Relaxed structures from a DFT study of the etch step (*N)2(*NH)SiH + H2O(g) → (*N)2SiH(OH)···*NH2 (H2O adding across the Si-N back bond (to *NH)) on β-Si3N4(0001) with 6.0 NH2 and 6.0 NH per nm²

They can include metastable forms, forms that only their symmetry keeps from distorting, and reference structures, such as a clean host or a free molecule. Many lattices were held, and may come from another functional. Learned potentials proposed many of the starting structures, and made any amorphous part.

A slab (44 H, 68 N and 45 Si atoms), relaxed in r2SCAN+rVV10 with the first 60 atoms held:
157
Lattice="13.1581 0 0 -6.5791 11.3953 0 0 0 22.5" pbc="T T F"
H 10.907 0.976 6
H 6.859 1.361 6
H 1.971 1.461 6
H 4.328 4.775 6
H 0.28 5.159 6
H 8.55 5.26 6
H -2.251 8.573 6
H 6.859 8.958 6
H 1.971 9.058 6
H 4.546 1.866 6.36
H -0.657 2.727 6.36
H 9.269 3.005 6.359
H -2.033 5.664 6.36
H 5.922 6.525 6.36
H 2.689 6.803 6.359
H 4.546 9.463 6.36
H -0.657 10.323 6.36
H -3.89 10.602 6.359
N 8.772 0 7.197
Si 10.487 0.212 7.197
Si 7.731 1.379 7.197
Si 1.52 2.207 7.197
N -0.203 2.392 7.197
N 4.609 2.426 7.197
N 8.752 2.779 7.197
N 2.193 3.798 7.197
Si 3.908 4.011 7.197
Si 1.152 5.177 7.197
Si 8.099 6.006 7.197
N -1.97 6.225 7.197
N 6.376 6.191 7.197
N 2.173 6.577 7.197
N -4.386 7.597 7.197
Si -2.672 7.809 7.197
Si 7.731 8.975 7.197
Si 1.52 9.804 7.197
N -0.203 9.989 7.197
N 4.609 10.023 7.197
N -4.406 10.375 7.197
N 4.386 0 8.649
N 10.985 1.02 8.649
N 1.97 1.372 8.649
N 6.783 1.406 8.649
Si 5.059 1.591 8.649
Si -1.152 2.42 8.649
Si 9.251 3.586 8.649
N -2.193 3.799 8.649
N 4.406 4.818 8.649
N 0.203 5.205 8.649
N 8.549 5.171 8.649
Si -1.52 5.389 8.649
Si 5.427 6.218 8.649
Si 2.672 7.384 8.649
N 4.386 7.597 8.649
N -2.173 8.617 8.649
N 1.97 8.969 8.649
N 6.782 9.003 8.649
Si 5.059 9.188 8.649
Si -1.152 10.017 8.649
Si -3.908 11.183 8.649
N 8.773 0 10.131
Si 10.495 0.2 10.102
Si 7.74 1.39 10.101
Si 1.506 2.214 10.09
N -0.219 2.392 10.096
N 4.618 2.414 10.095
N 8.761 2.793 10.096
N 2.193 3.803 10.125
Si 3.913 4 10.101
Si 1.158 5.192 10.101
Si 8.085 6.005 10.102
N -1.962 6.21 10.095
N 6.36 6.187 10.095
N 2.181 6.592 10.095
N 8.772 7.595 10.128
Si -2.666 7.796 10.101
Si 7.738 8.985 10.102
Si 1.506 9.805 10.102
N -0.219 9.99 10.095
N 4.617 10.009 10.094
N -4.397 10.385 10.094
N 1.966 1.382 11.526
N 10.992 1.002 11.558
N 6.794 1.418 11.555
Si 5.074 1.582 11.551
Si -1.156 2.404 11.564
Si 9.25 3.602 11.557
N 4.411 4.797 11.56
N 0.216 5.217 11.555
N 8.536 5.176 11.556
Si -1.504 5.387 11.559
Si 5.417 6.205 11.558
Si 2.668 7.4 11.556
N 4.386 7.595 11.648
N -2.171 8.602 11.554
N 1.952 8.973 11.555
N 6.795 9.015 11.555
Si 5.076 9.183 11.556
Si -1.165 10.004 11.555
Si -3.916 11.198 11.553
N -2.187 3.796 11.657
N -2.194 11.394 11.651
N 4.557 2.451 12.934
N 8.753 2.725 12.937
N 6.423 6.218 12.94
N -2.018 6.258 12.936
N 2.173 6.521 12.937
N -0.158 10.014 12.936
N 4.561 10.048 12.936
N -4.431 10.351 12.942
Si 10.475 0.224 13.019
Si 7.725 1.363 13.014
Si 1.552 2.197 12.993
N -0.147 2.402 12.952
Si 3.893 4.026 13.023
Si 1.144 5.159 13.017
Si 8.12 6.016 13.016
Si -2.683 7.832 13.019
Si 7.721 8.974 13.022
Si 1.536 9.803 13.018
N 2.192 3.794 13.176
N -4.388 7.608 13.177
N 2.19 11.393 13.18
H 9.514 2.671 13.617
H -0.471 3.103 13.622
H -2.436 5.626 13.621
H 2.928 6.48 13.623
H 6.091 6.91 13.614
H 4.153 9.413 13.624
H -0.51 10.675 13.628
H 4.299 1.817 13.683
H -3.733 10.379 13.682
H 2.004 1.39 14.152
N 10.908 1.131 14.424
N 6.727 1.31 14.431
N 4.339 4.916 14.43
N 0.141 5.079 14.42
N 8.686 5.183 14.421
N -2.238 8.726 14.43
N 6.715 8.882 14.426
N 2.094 8.971 14.425
H 8.385 4.225 14.543
H 11.888 1.336 14.559
H 6.149 2.121 14.607
H 5.314 5.15 14.557
H -0.53 5.822 14.564
H 1.78 8.019 14.559
H -1.253 8.902 14.575
H 6.071 9.649 14.567
H 10.475 0.808 15.28
H 7.237 1.052 15.267
H 3.903 4.614 15.291
H 0.623 4.833 15.274
H 8.609 5.71 15.281
H -2.683 8.403 15.28
H 7.228 8.683 15.275
H 2.04 9.506 15.282

A slab (46 H, 68 N, 1 O and 45 Si atoms), relaxed in r2SCAN+rVV10 with the first 60 atoms held:
160
Lattice="13.1581 0 0 -6.5791 11.3953 0 0 0 22.5" pbc="T T F"
H 10.907 0.976 6
H 6.859 1.361 6
H 1.971 1.461 6
H 4.328 4.775 6
H 0.28 5.159 6
H 8.55 5.26 6
H -2.251 8.573 6
H 6.859 8.958 6
H 1.971 9.058 6
H 4.546 1.866 6.36
H -0.657 2.727 6.36
H 9.269 3.005 6.359
H -2.033 5.664 6.36
H 5.922 6.525 6.36
H 2.689 6.803 6.359
H 4.546 9.463 6.36
H -0.657 10.323 6.36
H -3.89 10.602 6.359
N 8.772 0 7.197
Si 10.487 0.212 7.197
Si 7.731 1.379 7.197
Si 1.52 2.207 7.197
N -0.203 2.392 7.197
N 4.609 2.426 7.197
N 8.752 2.779 7.197
N 2.193 3.798 7.197
Si 3.908 4.011 7.197
Si 1.152 5.177 7.197
Si 8.099 6.006 7.197
N -1.97 6.225 7.197
N 6.376 6.191 7.197
N 2.173 6.577 7.197
N -4.386 7.597 7.197
Si -2.672 7.809 7.197
Si 7.731 8.975 7.197
Si 1.52 9.804 7.197
N -0.203 9.989 7.197
N 4.609 10.023 7.197
N -4.406 10.375 7.197
N 4.386 0 8.649
N 10.985 1.02 8.649
N 1.97 1.372 8.649
N 6.783 1.406 8.649
Si 5.059 1.591 8.649
Si -1.152 2.42 8.649
Si 9.251 3.586 8.649
N -2.193 3.799 8.649
N 4.406 4.818 8.649
N 0.203 5.205 8.649
N 8.549 5.171 8.649
Si -1.52 5.389 8.649
Si 5.427 6.218 8.649
Si 2.672 7.384 8.649
N 4.386 7.597 8.649
N -2.173 8.617 8.649
N 1.97 8.969 8.649
N 6.782 9.003 8.649
Si 5.059 9.188 8.649
Si -1.152 10.017 8.649
Si -3.908 11.183 8.649
N 8.773 0 10.131
Si 10.494 0.2 10.102
Si 7.74 1.39 10.101
Si 1.505 2.215 10.087
N -0.219 2.393 10.096
N 4.616 2.414 10.095
N 8.761 2.793 10.096
N 2.192 3.804 10.134
Si 3.914 4.001 10.103
Si 1.158 5.193 10.103
Si 8.085 6.006 10.101
N -1.959 6.211 10.095
N 6.359 6.186 10.094
N 2.181 6.592 10.095
N 8.772 7.595 10.128
Si -2.666 7.797 10.101
Si 7.737 8.985 10.102
Si 1.507 9.805 10.102
N -0.218 9.99 10.094
N 4.617 10.01 10.094
N -4.397 10.385 10.093
N 1.968 1.381 11.521
N 10.992 1.001 11.558
N 6.793 1.417 11.554
Si 5.074 1.582 11.551
Si -1.159 2.404 11.563
Si 9.249 3.603 11.557
N 4.408 4.798 11.561
N 0.218 5.215 11.56
N 8.536 5.177 11.555
Si -1.504 5.387 11.559
Si 5.416 6.207 11.557
Si 2.668 7.4 11.557
N 4.387 7.597 11.646
N -2.172 8.604 11.552
N 1.951 8.971 11.556
N 6.795 9.019 11.554
Si 5.076 9.184 11.556
Si -1.164 10.004 11.554
Si -3.913 11.196 11.552
N -2.193 11.393 11.649
N -2.188 3.796 11.656
N -0.145 2.407 12.948
N 4.551 2.452 12.929
N 8.751 2.726 12.937
N 6.427 6.227 12.933
N -2.024 6.26 12.932
N 2.179 6.517 12.936
N -0.158 10.013 12.935
N 4.559 10.049 12.936
N -4.431 10.355 12.943
Si 10.473 0.225 13.02
Si 7.724 1.363 13.015
Si 1.55 2.191 12.981
Si 3.906 4.033 13.033
Si 1.136 5.168 13.031
Si 8.121 6.02 13.015
Si -2.684 7.835 13.019
Si 7.719 8.977 13.023
Si 1.535 9.802 13.02
N 2.193 3.792 13.218
N -4.388 7.613 13.175
N 2.188 11.393 13.18
H 9.51 2.675 13.619
H -0.463 3.113 13.616
H -2.44 5.628 13.618
H 2.931 6.479 13.626
H 6.093 6.919 13.608
H 4.15 9.413 13.622
H -0.514 10.669 13.63
H 4.34 1.826 13.699
H -3.73 10.377 13.68
H 1.996 1.383 14.145
N 10.906 1.134 14.422
N 6.727 1.315 14.433
N 4.365 4.92 14.429
N 0.128 5.098 14.422
N 8.685 5.187 14.419
N -2.237 8.727 14.43
N 6.714 8.884 14.425
N 2.095 8.971 14.424
H 8.381 4.231 14.546
H 5.338 5.179 14.518
H -0.558 5.831 14.536
H 11.884 1.35 14.556
H 6.174 2.139 14.63
H 1.787 8.018 14.567
H -1.251 8.894 14.577
H 6.066 9.646 14.571
H 2.183 3.511 15.195
H 10.472 0.823 15.281
H 7.232 1.028 15.262
H 3.955 4.634 15.31
H 0.577 4.851 15.296
H 8.617 5.715 15.28
H -2.682 8.401 15.279
H 7.217 8.666 15.275
H 2.058 9.505 15.282
O 2.202 3.582 16.172
H 2.067 2.681 16.482

A slab (46 H, 68 N, 1 O and 45 Si atoms), relaxed in r2SCAN+rVV10 with the first 60 atoms held:
160
Lattice="13.1581 0 0 -6.5791 11.3953 0 0 0 22.5" pbc="T T F"
H 10.907 0.976 6
H 6.859 1.361 6
H 1.971 1.461 6
H 4.328 4.775 6
H 0.28 5.159 6
H 8.55 5.26 6
H -2.251 8.573 6
H 6.859 8.958 6
H 1.971 9.058 6
H 4.546 1.866 6.36
H -0.657 2.727 6.36
H 9.269 3.005 6.359
H -2.033 5.664 6.36
H 5.922 6.525 6.36
H 2.689 6.803 6.359
H 4.546 9.463 6.36
H -0.657 10.323 6.36
H -3.89 10.602 6.359
N 8.772 0 7.197
Si 10.487 0.212 7.197
Si 7.731 1.379 7.197
Si 1.52 2.207 7.197
N -0.203 2.392 7.197
N 4.609 2.426 7.197
N 8.752 2.779 7.197
N 2.193 3.798 7.197
Si 3.908 4.011 7.197
Si 1.152 5.177 7.197
Si 8.099 6.006 7.197
N -1.97 6.225 7.197
N 6.376 6.191 7.197
N 2.173 6.577 7.197
N -4.386 7.597 7.197
Si -2.672 7.809 7.197
Si 7.731 8.975 7.197
Si 1.52 9.804 7.197
N -0.203 9.989 7.197
N 4.609 10.023 7.197
N -4.406 10.375 7.197
N 4.386 0 8.649
N 10.985 1.02 8.649
N 1.97 1.372 8.649
N 6.783 1.406 8.649
Si 5.059 1.591 8.649
Si -1.152 2.42 8.649
Si 9.251 3.586 8.649
N -2.193 3.799 8.649
N 4.406 4.818 8.649
N 0.203 5.205 8.649
N 8.549 5.171 8.649
Si -1.52 5.389 8.649
Si 5.427 6.218 8.649
Si 2.672 7.384 8.649
N 4.386 7.597 8.649
N -2.173 8.617 8.649
N 1.97 8.969 8.649
N 6.782 9.003 8.649
Si 5.059 9.188 8.649
Si -1.152 10.017 8.649
Si -3.908 11.183 8.649
N 8.772 0.001 10.127
Si 10.494 0.201 10.105
Si 7.74 1.391 10.101
Si 1.506 2.216 10.085
N -0.219 2.39 10.098
N 4.618 2.415 10.095
N 8.762 2.794 10.097
N 2.192 3.805 10.121
Si 3.911 4 10.099
Si 1.157 5.192 10.101
Si 8.088 6.006 10.101
N -1.963 6.209 10.096
N 6.362 6.188 10.094
N 2.181 6.592 10.094
N 8.771 7.597 10.129
Si -2.666 7.796 10.102
Si 7.736 8.987 10.104
Si 1.506 9.806 10.1
N -0.22 9.99 10.095
N 4.616 10.008 10.094
N -4.398 10.386 10.095
N 1.98 1.389 11.517
Si 5.415 6.203 11.55
N 10.991 0.997 11.561
N 6.795 1.421 11.554
Si 5.076 1.585 11.551
Si -1.153 2.396 11.57
Si 9.254 3.602 11.56
N 4.406 4.8 11.554
N 0.216 5.217 11.555
N 8.54 5.179 11.556
Si -1.503 5.385 11.56
Si 2.664 7.4 11.556
N -2.175 8.604 11.554
N 1.953 8.974 11.553
N 6.794 9.021 11.561
Si 5.074 9.183 11.556
Si -1.166 10.004 11.556
Si -3.913 11.201 11.552
N 4.386 0 11.653
N -2.183 3.792 11.662
N 4.386 7.593 11.652
N -0.134 2.368 12.948
N 4.563 2.459 12.933
N 8.754 2.729 12.942
N 6.428 6.204 12.928
N -2.013 6.264 12.935
N 2.166 6.525 12.937
N -0.16 10.009 12.937
N 4.548 10.035 12.945
N -4.439 10.364 12.944
Si 10.481 0.226 13.033
Si 7.727 1.365 13.014
Si 1.563 2.21 12.974
Si 3.894 4.032 13.019
Si 1.135 5.162 13.023
Si 8.128 6.018 13.017
Si -2.681 7.836 13.024
Si 7.724 8.98 13.031
Si 1.533 9.809 13.013
N 8.768 0.001 13.169
N 2.194 3.804 13.171
N -4.388 7.613 13.18
H 9.515 2.682 13.622
H -2.405 5.631 13.632
H 2.915 6.492 13.629
H 6.037 6.819 13.636
H 4.04 9.408 13.575
H -0.514 10.666 13.632
H 4.321 1.83 13.69
H -0.513 2.957 13.688
H -3.74 10.39 13.685
H 2.074 1.417 14.123
N 6.73 1.306 14.431
N 4.345 4.915 14.434
N 0.147 5.085 14.43
N 8.68 5.194 14.426
N -2.247 8.732 14.431
N 2.108 8.978 14.416
H 5.844 9.372 14.44
N 10.903 1.107 14.453
N 6.784 9 14.48
H 6.16 2.118 14.624
H 8.394 4.238 14.578
H 5.332 5.06 14.596
H -0.511 5.831 14.606
H 1.782 8.032 14.566
H -1.269 8.906 14.611
H 11.87 1.061 14.766
H 10.311 0.854 15.236
H 6.892 8.257 15.153
H 1.068 0.704 15.322
H 7.231 1.021 15.263
H 3.872 4.617 15.278
H 0.603 4.771 15.275
H 8.708 5.73 15.282
H -2.75 8.488 15.273
H 2.083 9.52 15.27
H -6.116 10.714 15.439
O 0.433 0.205 15.853

A slab (46 H, 68 N, 1 O and 45 Si atoms), relaxed in r2SCAN+rVV10 with the first 60 atoms held:
160
Lattice="13.1581 0 0 -6.5791 11.3953 0 0 0 22.5" pbc="T T F"
H 10.907 0.976 6
H 6.859 1.361 6
H 1.971 1.461 6
H 4.328 4.775 6
H 0.28 5.159 6
H 8.55 5.26 6
H -2.251 8.573 6
H 6.859 8.958 6
H 1.971 9.058 6
H 4.546 1.866 6.36
H -0.657 2.727 6.36
H 9.269 3.005 6.359
H -2.033 5.664 6.36
H 5.922 6.525 6.36
H 2.689 6.803 6.359
H 4.546 9.463 6.36
H -0.657 10.323 6.36
H -3.89 10.602 6.359
N 8.772 0 7.197
Si 10.487 0.212 7.197
Si 7.731 1.379 7.197
Si 1.52 2.207 7.197
N -0.203 2.392 7.197
N 4.609 2.426 7.197
N 8.752 2.779 7.197
N 2.193 3.798 7.197
Si 3.908 4.011 7.197
Si 1.152 5.177 7.197
Si 8.099 6.006 7.197
N -1.97 6.225 7.197
N 6.376 6.191 7.197
N 2.173 6.577 7.197
N -4.386 7.597 7.197
Si -2.672 7.809 7.197
Si 7.731 8.975 7.197
Si 1.52 9.804 7.197
N -0.203 9.989 7.197
N 4.609 10.023 7.197
N -4.406 10.375 7.197
N 4.386 0 8.649
N 10.985 1.02 8.649
N 1.97 1.372 8.649
N 6.783 1.406 8.649
Si 5.059 1.591 8.649
Si -1.152 2.42 8.649
Si 9.251 3.586 8.649
N -2.193 3.799 8.649
N 4.406 4.818 8.649
N 0.203 5.205 8.649
N 8.549 5.171 8.649
Si -1.52 5.389 8.649
Si 5.427 6.218 8.649
Si 2.672 7.384 8.649
N 4.386 7.597 8.649
N -2.173 8.617 8.649
N 1.97 8.969 8.649
N 6.782 9.003 8.649
Si 5.059 9.188 8.649
Si -1.152 10.017 8.649
Si -3.908 11.183 8.649
N 8.774 0.001 10.13
Si 10.496 0.2 10.103
Si 7.741 1.392 10.101
Si 1.507 2.217 10.087
N -0.219 2.392 10.096
N 4.619 2.416 10.095
N 8.762 2.794 10.097
N 2.192 3.804 10.12
Si 3.911 3.999 10.099
Si 1.158 5.192 10.1
Si 8.089 6.007 10.101
N -1.961 6.211 10.093
N 6.361 6.186 10.094
N 2.181 6.593 10.095
N -4.387 7.597 10.122
Si -2.666 7.799 10.107
Si 7.737 8.983 10.101
Si 1.504 9.806 10.101
N -0.221 9.988 10.097
N 4.618 10.008 10.096
N -4.399 10.387 10.095
N 1.977 1.393 11.524
Si 5.415 6.201 11.55
Si -3.91 11.205 11.547
N 10.997 0.998 11.56
N 6.797 1.419 11.555
Si 5.079 1.583 11.551
Si -1.157 2.405 11.564
Si 9.249 3.607 11.56
N 4.402 4.8 11.556
N 0.217 5.213 11.554
N 8.539 5.182 11.556
Si -1.504 5.389 11.555
Si 2.666 7.401 11.556
N -2.179 8.601 11.561
N 1.955 8.975 11.555
N 6.794 9.006 11.556
Si 5.077 9.181 11.557
Si -1.17 9.997 11.559
N 4.388 0.001 11.651
N -2.187 3.796 11.657
N 4.386 7.593 11.655
N 4.563 2.457 12.933
N 8.746 2.734 12.941
N 6.429 6.19 12.927
N -2.005 6.265 12.926
N 2.169 6.526 12.937
N -0.156 10.016 12.935
N 4.556 10.039 12.946
N -4.454 10.369 12.926
Si 10.477 0.226 13.022
Si 7.727 1.366 13.017
Si 1.554 2.208 12.984
N -0.144 2.404 12.951
Si 3.893 4.028 13.02
Si 1.137 5.165 13.02
Si 8.132 6.018 13.022
Si 7.733 8.975 13.02
Si 1.534 9.808 13.015
Si -2.677 7.832 13.053
N 8.772 0 13.178
N 2.192 3.802 13.179
N -4.391 7.612 13.161
H 9.499 2.695 13.63
H -0.47 3.104 13.621
H -2.358 5.637 13.646
H 2.915 6.502 13.632
H 4.082 9.409 13.597
H -0.514 10.662 13.637
H 4.329 1.827 13.693
H 5.992 6.714 13.677
H -3.92 10.565 13.767
H 2.009 1.4 14.148
N 10.913 1.132 14.425
N 6.732 1.306 14.435
N 4.351 4.903 14.442
N 0.142 5.091 14.427
N 8.671 5.217 14.441
N 2.103 8.975 14.422
N -2.187 8.538 14.524
N 6.859 9.073 14.517
H 6.002 9.615 14.481
H 11.894 1.339 14.556
H 6.169 2.122 14.632
H 8.402 4.268 14.646
H 5.341 4.989 14.631
H -0.501 5.852 14.601
H 1.762 8.033 14.564
H -1.233 8.857 14.605
H 6.726 8.226 15.052
H -2.816 9.101 15.084
H 10.487 0.809 15.284
H 7.234 1.017 15.265
H 3.85 4.617 15.274
H 0.623 4.814 15.273
H 8.854 5.777 15.26
H 2.038 9.515 15.275
H -5.058 9.998 15.584
H -4.421 11.355 15.936
O -4.276 10.408 16.027

A slab (46 H, 68 N, 1 O and 45 Si atoms), relaxed in r2SCAN+rVV10 with the first 60 atoms held:
160
Lattice="13.1581 0 0 -6.5791 11.3953 0 0 0 22.5" pbc="T T F"
H 10.907 0.976 6
H 6.859 1.361 6
H 1.971 1.461 6
H 4.328 4.775 6
H 0.28 5.159 6
H 8.55 5.26 6
H -2.251 8.573 6
H 6.859 8.958 6
H 1.971 9.058 6
H 4.546 1.866 6.36
H -0.657 2.727 6.36
H 9.269 3.005 6.359
H -2.033 5.664 6.36
H 5.922 6.525 6.36
H 2.689 6.803 6.359
H 4.546 9.463 6.36
H -0.657 10.323 6.36
H -3.89 10.602 6.359
N 8.772 0 7.197
Si 10.487 0.212 7.197
Si 7.731 1.379 7.197
Si 1.52 2.207 7.197
N -0.203 2.392 7.197
N 4.609 2.426 7.197
N 8.752 2.779 7.197
N 2.193 3.798 7.197
Si 3.908 4.011 7.197
Si 1.152 5.177 7.197
Si 8.099 6.006 7.197
N -1.97 6.225 7.197
N 6.376 6.191 7.197
N 2.173 6.577 7.197
N -4.386 7.597 7.197
Si -2.672 7.809 7.197
Si 7.731 8.975 7.197
Si 1.52 9.804 7.197
N -0.203 9.989 7.197
N 4.609 10.023 7.197
N -4.406 10.375 7.197
N 4.386 0 8.649
N 10.985 1.02 8.649
N 1.97 1.372 8.649
N 6.783 1.406 8.649
Si 5.059 1.591 8.649
Si -1.152 2.42 8.649
Si 9.251 3.586 8.649
N -2.193 3.799 8.649
N 4.406 4.818 8.649
N 0.203 5.205 8.649
N 8.549 5.171 8.649
Si -1.52 5.389 8.649
Si 5.427 6.218 8.649
Si 2.672 7.384 8.649
N 4.386 7.597 8.649
N -2.173 8.617 8.649
N 1.97 8.969 8.649
N 6.782 9.003 8.649
Si 5.059 9.188 8.649
Si -1.152 10.017 8.649
Si -3.908 11.183 8.649
N 8.773 0.001 10.128
Si 10.494 0.201 10.105
Si 7.74 1.392 10.101
Si 1.506 2.216 10.086
N -0.219 2.39 10.098
N 4.618 2.415 10.095
N 8.762 2.794 10.097
N 2.191 3.805 10.121
Si 3.911 4 10.099
Si 1.157 5.192 10.102
Si 8.088 6.006 10.101
N -1.963 6.209 10.096
N 6.361 6.188 10.094
N 2.181 6.592 10.094
N 8.77 7.597 10.129
Si -2.666 7.796 10.102
Si 7.736 8.987 10.104
Si 1.506 9.806 10.1
N -0.22 9.99 10.095
N 4.617 10.008 10.094
N -4.398 10.387 10.095
N 1.979 1.389 11.518
Si 5.414 6.203 11.55
N 10.991 0.997 11.562
N 6.795 1.421 11.555
Si 5.076 1.585 11.551
Si -1.153 2.396 11.571
Si 9.254 3.603 11.56
N 4.406 4.8 11.555
N 0.216 5.217 11.555
N 8.54 5.179 11.557
Si -1.503 5.385 11.56
Si 2.664 7.4 11.556
N -2.175 8.604 11.553
N 1.953 8.974 11.553
N 6.794 9.021 11.561
Si 5.074 9.184 11.556
Si -1.166 10.004 11.556
Si -3.914 11.202 11.552
N 4.386 0 11.653
N -2.183 3.793 11.662
N 4.386 7.594 11.652
N -0.134 2.37 12.948
N 4.562 2.459 12.932
N 8.754 2.729 12.942
N 6.427 6.203 12.928
N -2.014 6.264 12.934
N 2.167 6.524 12.936
N -0.16 10.01 12.937
N 4.547 10.035 12.944
N -4.439 10.365 12.944
Si 10.481 0.227 13.033
Si 7.727 1.364 13.015
Si 1.562 2.21 12.976
Si 3.894 4.031 13.02
Si 1.135 5.162 13.023
Si 8.127 6.018 13.017
Si -2.681 7.836 13.024
Si 7.724 8.98 13.031
Si 1.533 9.809 13.014
N 8.768 0 13.171
N 2.194 3.804 13.173
N -4.389 7.613 13.181
H 9.516 2.682 13.622
H -2.406 5.631 13.632
H 2.916 6.493 13.628
H 6.035 6.817 13.637
H 4.043 9.408 13.577
H -0.515 10.665 13.632
H 4.324 1.83 13.691
H -0.511 2.964 13.685
H -3.741 10.391 13.685
H 2.072 1.415 14.124
N 6.73 1.307 14.431
N 4.346 4.914 14.436
N 0.146 5.088 14.429
N 8.678 5.194 14.427
N -2.247 8.733 14.43
N 2.106 8.976 14.417
H 5.847 9.378 14.445
N 10.905 1.108 14.452
N 6.785 9.001 14.481
H 6.16 2.121 14.622
H 8.395 4.236 14.577
H 5.334 5.057 14.598
H -0.513 5.834 14.601
H 1.78 8.031 14.565
H -1.268 8.906 14.61
H 11.875 1.07 14.757
H 10.321 0.849 15.24
H 6.891 8.257 15.153
H 7.23 1.024 15.265
H 3.873 4.617 15.28
H 0.606 4.784 15.276
H 8.704 5.728 15.284
H -2.749 8.488 15.273
H 2.079 9.517 15.271
H 1.078 0.699 15.359
H -6.112 10.71 15.442
O 0.431 0.194 15.867

A slab (46 H, 68 N, 1 O and 45 Si atoms), relaxed in r2SCAN+rVV10 with the first 60 atoms held:
160
Lattice="13.1581 0 0 -6.5791 11.3953 0 0 0 22.5" pbc="T T F"
H 10.907 0.976 6
H 6.859 1.361 6
H 1.971 1.461 6
H 4.328 4.775 6
H 0.28 5.159 6
H 8.55 5.26 6
H -2.251 8.573 6
H 6.859 8.958 6
H 1.971 9.058 6
H 4.546 1.866 6.36
H -0.657 2.727 6.36
H 9.268 3.005 6.359
H -2.033 5.664 6.36
H 5.922 6.525 6.36
H 2.69 6.803 6.359
H 4.546 9.463 6.36
H -0.657 10.323 6.36
H -3.89 10.602 6.359
N 8.772 0 7.197
Si 10.487 0.212 7.197
Si 7.731 1.378 7.197
Si 1.52 2.207 7.197
N -0.203 2.392 7.197
N 4.609 2.426 7.197
N 8.752 2.779 7.197
N 2.193 3.798 7.197
Si 3.908 4.011 7.197
Si 1.152 5.177 7.197
Si 8.099 6.006 7.197
N -1.97 6.225 7.197
N 6.376 6.19 7.197
N 2.173 6.577 7.197
N -4.386 7.597 7.197
Si -2.672 7.809 7.197
Si 7.731 8.975 7.197
Si 1.52 9.804 7.197
N -0.203 9.989 7.197
N 4.609 10.023 7.197
N -4.406 10.375 7.197
N 4.386 0 8.649
N 10.985 1.02 8.649
N 1.97 1.372 8.649
N 6.782 1.406 8.649
Si 5.059 1.591 8.649
Si -1.152 2.42 8.649
Si 9.251 3.586 8.649
N -2.193 3.798 8.649
N 4.406 4.818 8.649
N 0.203 5.205 8.649
N 8.549 5.171 8.649
Si -1.52 5.39 8.649
Si 5.427 6.218 8.649
Si 2.672 7.384 8.649
N 4.386 7.597 8.649
N -2.173 8.617 8.649
N 1.97 8.969 8.649
N 6.782 9.003 8.649
Si 5.059 9.188 8.649
Si -1.152 10.017 8.649
Si -3.908 11.183 8.649
Si 10.503 0.192 10.103
Si 7.747 1.376 10.093
Si 1.505 2.19 10.135
N -0.223 2.41 10.085
N 4.626 2.419 10.093
N 8.76 2.786 10.091
N 2.192 3.784 10.131
Si 3.908 3.999 10.101
Si 1.162 5.172 10.099
Si 8.08 6.012 10.098
N -1.949 6.222 10.093
N 6.356 6.188 10.095
N 2.173 6.585 10.092
N -4.383 7.596 10.126
Si -2.663 7.805 10.103
Si 7.745 8.99 10.101
Si 1.505 9.798 10.104
N -0.219 9.994 10.096
N 4.626 10.007 10.097
N -4.386 10.384 10.098
N 2.206 11.386 10.129
N 6.818 1.394 11.545
Si -1.206 2.435 11.489
Si 9.226 3.613 11.543
N 11.011 0.994 11.572
N 1.875 1.345 11.59
Si 5.102 1.604 11.55
N 10.942 3.819 11.619
N 4.377 4.816 11.55
N 0.22 5.17 11.56
N 8.518 5.179 11.553
Si -1.497 5.398 11.55
Si 5.406 6.199 11.555
Si 2.664 7.385 11.556
N 4.382 7.592 11.645
N -2.168 8.609 11.557
N 1.948 8.96 11.558
N 6.803 9.005 11.555
Si 5.086 9.168 11.55
Si -1.169 10.023 11.558
Si -3.921 11.21 11.57
N 4.387 0.025 11.656
N -0.212 2.504 12.933
N 4.723 2.531 12.93
N 8.756 2.721 12.924
N 6.412 6.21 12.938
N -2.016 6.256 12.931
N 2.178 6.487 12.933
N -0.157 10.019 12.938
N 4.58 10.03 12.932
N -4.407 10.317 12.943
Si 10.48 0.187 13.03
Si 7.731 1.354 13.012
Si 3.894 4.018 13.019
Si 1.182 5.103 13.014
Si 8.105 6.01 13.015
Si -2.683 7.832 13.018
Si 7.727 8.961 13.024
Si 1.535 9.796 13.018
Si 1.642 2.023 13.249
N 2.193 3.714 13.216
N 8.773 7.591 13.182
N 2.199 11.388 13.173
H -0.364 3.411 13.412
H -0.716 1.904 13.593
H 4.331 1.887 13.618
H -2.437 5.621 13.61
H 2.938 6.45 13.616
H 6.071 6.888 13.621
H 4.18 9.395 13.624
H -0.502 10.686 13.63
H 9.457 2.804 13.653
H -3.705 10.347 13.679
H 2.885 1.355 13.807
N 6.768 1.292 14.444
N 4.3 4.943 14.426
N 0.131 5.017 14.381
N 8.661 5.165 14.425
N -2.228 8.709 14.437
N 6.724 8.867 14.432
N 2.1 8.96 14.416
N 11.014 0.975 14.472
H -0.536 5.759 14.542
H 6.144 2.062 14.637
H 8.255 4.254 14.59
H 5.277 5.146 14.589
H 1.793 8.008 14.558
H -1.242 8.898 14.561
H 6.088 9.637 14.588
O 0.876 1.393 14.684
H 11.922 0.779 14.884
H 1.541 0.896 15.166
H 10.334 1.199 15.181
H 0.527 4.642 15.231
H 7.247 0.973 15.275
H 3.834 4.637 15.27
H 8.618 5.729 15.265
H -2.644 8.357 15.289
H 7.24 8.654 15.276
H 2.097 9.492 15.276
